Relaxed crystal structures

Sr2Zn3O5 (Immm), relaxed in HSE06:
{"group": "Immm", "cell": {"a": 3.365, "b": 4.21, "c": 18.32}, "sites": [["Sr", "4i", 0, 0, 0.3934], ["Zn", "2a", 0, 0, 0], ["Zn", "4i", 0, 0, 0.2147], ["O", "2d", 0.5, 0, 0.5], ["O", "4i", 0, 0, 0.106], ["O", "4j", 0.5, 0, 0.2779]]}

CeZnMoO6 (P21212), relaxed in HSE06:
{"group": "P2_12_12", "cell": {"a": 5.14, "b": 5.469, "c": 8.267}, "sites": [["Zn", "2a", 0, 0, 0.0169], ["Ce", "2b", 0, 0.5, 0.2809], ["Mo", "2b", 0, 0.5, 0.6914], ["O", "4c", 0.2506, 0.3237, 0.1287], ["O", "4c", 0.7583, 0.1584, 0.2089], ["O", "4c", 0.3539, 0.1972, 0.4473]]}

ZnMoPoO6 (P21212), relaxed in HSE06:
{"group": "P2_12_12", "cell": {"a": 5.088, "b": 5.365, "c": 8.974}, "sites": [["Zn", "2a", 0, 0, 0.0218], ["Po", "2b", 0, 0.5, 0.2524], ["Mo", "2b", 0, 0.5, 0.6937], ["O", "4c", 0.2276, 0.3212, 0.1054], ["O", "4c", 0.7579, 0.1712, 0.2084], ["O", "4c", 0.3475, 0.2081, 0.421]]}

ZnTiMoO6 (Pbcn), relaxed in HSE06:
{"group": "Pbcn", "cell": {"a": 4.604, "b": 17.129, "c": 4.881}, "sites": [["Mo", "4c", 0, 0.0624, 0.25], ["Zn", "4c", 0, 0.3894, 0.25], ["Ti", "4c", 0, 0.7317, 0.25], ["O", "8d", 0.2165, 0.0353, 0.9413], ["O", "8d", 0.257, 0.1263, 0.3975], ["O", "8d", 0.2635, 0.2086, 0.9262]]}

ZnGeMoO6 (Pbcn), relaxed in HSE06:
{"group": "Pbcn", "cell": {"a": 4.515, "b": 17.072, "c": 4.806}, "sites": [["Mo", "4c", 0, 0.0636, 0.25], ["Zn", "4c", 0, 0.3854, 0.25], ["Ge", "4c", 0, 0.7307, 0.25], ["O", "8d", 0.2197, 0.035, 0.9412], ["O", "8d", 0.2607, 0.129, 0.3983], ["O", "8d", 0.2659, 0.209, 0.9381]]}

ZnTe2O6 (Pbcn), relaxed in HSE06:
{"group": "Pbcn", "cell": {"a": 4.755, "b": 22.133, "c": 4.785}, "sites": [["Te", "4c", 0, 0.0874, 0.25], ["Te", "4c", 0, 0.3557, 0.25], ["Zn", "4c", 0, 0.749, 0.25], ["O", "8d", 0.2979, 0.0838, 0.9448], ["O", "8d", 0.2101, 0.1457, 0.4529], ["O", "8d", 0.3064, 0.2065, 0.9407]]}

ZnSnTeO6 (Pbcn), relaxed in HSE06:
{"group": "Pbcn", "cell": {"a": 4.638, "b": 17.237, "c": 5.082}, "sites": [["Sn", "4c", 0, 0.0558, 0.25], ["Te", "4c", 0, 0.3787, 0.25], ["Zn", "4c", 0, 0.732, 0.25], ["O", "8d", 0.2444, 0.0392, 0.9076], ["O", "8d", 0.2706, 0.1243, 0.4404], ["O", "8d", 0.2779, 0.1959, 0.9254]]}

ZnGeMoO6 (P42nm), relaxed in HSE06:
{"group": "P4_2nm", "cell": {"a": 4.599, "c": 8.826}, "sites": [["Zn", "2a", 0, 0, 0], ["Ge", "2a", 0, 0, 0.3272], ["Mo", "2a", 0, 0, 0.6682], ["O", "4c", 0.3185, 0.3185, 0.9925], ["O", "4c", 0.2902, 0.2902, 0.308], ["O", "4c", 0.2955, 0.2955, 0.6764]]}

ZnGeMoO6 (P-421m), relaxed in HSE06:
{"group": "P-42_1m", "cell": {"a": 4.669, "c": 11.68}, "sites": [["Zn", "2a", 0, 0, 0], ["Ge", "2c", 0, 0.5, 0.1775], ["Mo", "2c", 0, 0.5, 0.692], ["O", "4e", 0.2023, 0.7023, 0.607], ["O", "4e", 0.2413, 0.7413, 0.2382], ["O", "4e", 0.2836, 0.7836, 0.9101]]}
